Relaxed surfaces of SrPdSn3 (I4mm)

Miller indices refer to the conventional cell with roughly a = 4.8 Å, c = 11.2 Å. A slab's termination, or an adsorbate's site, needn't be the most stable one. Unless it was free, the lattice is the bulk crystal's, which may come from another functional.

A (112) slab with S added as an adsorbate (Pd3SSn9Sr3), relaxed in RPBE with the first 9 atoms held:
16
Lattice="6.7434 0 0 0 6.9521 0 0 0 22.7303" pbc="T T F"
Sn 2.435 0 6.399
Sn 4.842 1.759 6.896
Sn 4.842 5.193 6.896
Sr 1.396 3.476 7.18
Pd 0.106 0 7.799
Sn 4.045 3.476 9.429
Sr 3.188 0 9.944
Sn 6.57 1.738 9.938
Sn 6.57 5.214 9.938
Pd 1.746 3.476 10.852
Sn 5.867 0 12.454
Sr 4.807 3.476 12.921
Sn 1.442 1.819 13.046
Sn 1.442 5.133 13.046
Pd 3.38 0 13.245
S 0.405 3.476 14.751

A (112) slab with S added as an adsorbate (Pd3SSn9Sr3), relaxed in RPBE with the first 9 atoms held:
16
Lattice="6.7434 0 0 0 6.9521 0 0 0 22.7303" pbc="T T F"
Sn 2.435 0 6.399
Sn 4.842 1.759 6.896
Sn 4.842 5.193 6.896
Sr 1.396 3.476 7.18
Pd 0.106 0 7.799
Sn 4.045 3.476 9.429
Sr 3.188 0 9.944
Sn 6.57 1.738 9.938
Sn 6.57 5.214 9.938
Pd 1.74 3.486 10.768
Sn 5.82 0.004 12.454
Sn 1.508 1.671 12.887
Sr 4.731 3.388 12.939
Sn 1.244 4.786 13.22
Pd 3.319 6.732 13.265
S 3.17 4.889 14.824
